Relaxed structures: MnFe6Ge6

Films of MnFe6Ge6 with (10-11) faces were cut to different thicknesses. Each has the bulk's composition, and bare surfaces. Indices refer to the conventional cell of the ordered crystal (P6/mmm). The in-plane lattice was held at the bulk's, and all atoms relaxed.

The (10-11) surface of MnFe6Ge6 (P6/mmm), 3.8 Å film, spin-polarized, relaxed in PBEsol:
13
Lattice="4.932 0 0 -2.466 8.9642 0 0 0 15.5083" pbc="T T F"
Ge 2.466 3.543 5.631
Fe 0 3.157 6.098
Ge 0 0.947 6.783
Fe 1.276 4.557 7.406
Fe 3.656 4.557 7.406
Ge 0 6.544 7.367
Mn 2.466 2.035 7.754
Ge 2.466 6.491 8.142
Fe -1.19 8.477 8.103
Fe 1.19 8.477 8.103
Ge 0 3.123 8.725
Fe 0 0.914 9.41
Ge 2.466 0.527 9.877

The (10-11) surface of MnFe6Ge6 (P6/mmm), 3.8 Å film, spin-polarized, relaxed in r2SCAN (doubtful):
13
Lattice="5.0093 0 0 -2.5046 9.2112 0 0 0 15.5083" pbc="T T F"
Ge 2.505 3.596 5.547
Fe 0 3.197 5.919
Ge 0 1.008 6.822
Fe -1.23 4.695 7.315
Fe 1.23 4.695 7.315
Ge 0 6.804 7.391
Mn 2.505 2.091 7.754
Ge 2.505 6.59 8.117
Fe -1.274 8.699 8.194
Fe 1.274 8.699 8.194
Ge 0 3.174 8.686
Fe 0 0.986 9.59
Ge 2.505 0.586 9.961

The (10-11) surface of MnFe6Ge6 (P6/mmm), 7.5 Å film, spin-polarized, relaxed in PBEsol:
26
Lattice="4.932 0 0 -2.466 8.9642 0 0 0 19.2631" pbc="T T F"
Ge 0 1.418 6.456
Ge 2.466 4.047 6.496
Fe 0 3.796 6.744
Ge 0 6.233 6.846
Fe -1.132 8.48 7.016
Fe 1.132 8.48 7.016
Mn 2.466 1.928 7.926
Ge 2.466 6.805 8.106
Fe -1.236 4.75 8.587
Fe 1.236 4.75 8.587
Fe 0 0.278 8.8
Ge 0 2.683 8.979
Ge 0 8.711 9.206
Ge 0 6.358 10.057
Ge 2.466 3.422 10.284
Fe 2.466 5.828 10.463
Fe 1.23 1.356 10.676
Fe 3.702 1.356 10.676
Ge 2.466 8.265 11.158
Mn 0 4.177 11.337
Fe -1.132 6.59 12.247
Fe 1.132 6.59 12.247
Ge 0 8.836 12.417
Fe 2.466 2.309 12.519
Ge 0 2.058 12.767
Ge 2.466 4.687 12.807

The (10-11) surface of MnFe6Ge6 (P6/mmm), 7.5 Å film, spin-polarized, relaxed in r2SCAN (doubtful):
26
Lattice="5.0093 0 0 -2.5046 9.2112 0 0 0 19.2631" pbc="T T F"
Ge 0 1.534 6.405
Ge 2.505 4.23 6.441
Fe 0 3.976 6.687
Ge 0 6.423 6.828
Fe -1.225 8.71 6.865
Fe 1.225 8.71 6.865
Mn 2.505 1.917 7.87
Ge 2.505 7.004 8.138
Fe -1.237 4.907 8.599
Fe 1.237 4.907 8.599
Fe 0 0.321 8.767
Ge 0 2.772 8.97
Ge 0 8.883 9.143
Ge 0 6.602 10.12
Ge 2.505 3.502 10.294
Fe 2.505 5.953 10.496
Fe 1.267 1.366 10.664
Fe 3.742 1.366 10.664
Ge 2.505 8.481 11.125
Mn 0 4.357 11.393
Fe -1.225 6.774 12.398
Fe 1.225 6.774 12.398
Ge 0 9.062 12.435
Fe 2.505 2.297 12.576
Ge 0 2.044 12.822
Ge 2.505 4.74 12.858

The (10-11) surface of MnFe6Ge6 (P6/mmm), 11.3 Å film, spin-polarized, relaxed in PBEsol:
39
Lattice="4.932 0 0 -2.466 8.9642 0 0 0 23.0179" pbc="T T F"
Ge 0 1.472 6.414
Ge 2.466 4.096 6.54
Fe 0 3.834 6.777
Ge 0 6.246 6.874
Fe -1.149 8.484 6.937
Fe 1.149 8.484 6.937
Mn 2.466 1.931 7.916
Ge 2.466 6.822 8.127
Fe -1.226 4.792 8.644
Fe 1.226 4.792 8.644
Fe 0 0.324 8.708
Ge 0 2.712 8.963
Ge 0 8.678 9.127
Ge 0 6.365 10.206
Ge 2.466 3.407 10.258
Fe 2.466 5.796 10.506
Fe 1.228 1.365 10.61
Fe 3.704 1.365 10.61
Ge 2.466 8.206 10.859
Mn 0 4.07 11.509
Ge 0 8.899 12.159
Fe -1.228 6.775 12.408
Fe 1.228 6.775 12.408
Fe 2.466 2.344 12.511
Ge 0 1.775 12.812
Ge 2.466 4.734 12.76
Ge 2.466 8.427 13.891
Ge 0 5.429 14.055
Fe 0 7.817 14.31
Fe 1.226 3.349 14.374
Fe 3.707 3.349 14.374
Ge 2.466 1.319 14.891
Mn 2.466 6.21 15.102
Ge 0 1.894 16.144
Fe -1.317 8.621 16.081
Fe 1.317 8.621 16.081
Fe 0 4.307 16.241
Ge 2.466 4.045 16.478
Ge 0 6.669 16.604

The (10-11) surface of MnFe6Ge6 (P6/mmm), 11.3 Å film, spin-polarized, relaxed in r2SCAN (doubtful):
39
Lattice="5.0093 0 0 -2.5046 9.2112 0 0 0 23.0179" pbc="T T F"
Ge 0 1.54 6.324
Ge 2.505 4.243 6.428
Fe 0 3.993 6.68
Ge 0 6.432 6.819
Fe -1.224 8.714 6.8
Fe 1.224 8.714 6.8
Mn 2.505 1.912 7.795
Ge 2.505 7.018 8.092
Fe -1.24 4.945 8.604
Fe 1.24 4.945 8.604
Fe 0 0.359 8.679
Ge 0 2.799 8.908
Ge 0 8.875 9.06
Ge 2.505 3.507 10.22
Ge 0 6.575 10.169
Fe 2.505 5.959 10.518
Fe 1.251 1.403 10.588
Fe 3.759 1.403 10.588
Ge 2.505 8.431 10.848
Mn 0 4.182 11.509
Ge 0 9.145 12.17
Fe -1.251 6.962 12.43
Fe 1.251 6.962 12.43
Fe 2.505 2.406 12.5
Ge 0 1.79 12.849
Ge 2.505 4.858 12.798
Ge 2.505 8.702 13.957
Ge 0 5.566 14.11
Fe 0 8.006 14.339
Fe 1.24 3.42 14.413
Fe 3.77 3.42 14.413
Ge 2.505 1.347 14.926
Mn 2.505 6.453 15.223
Ge 0 1.933 16.199
Fe -1.28 8.863 16.218
Fe 1.28 8.863 16.218
Fe 0 4.372 16.338
Ge 2.505 4.122 16.59
Ge 0 6.825 16.694
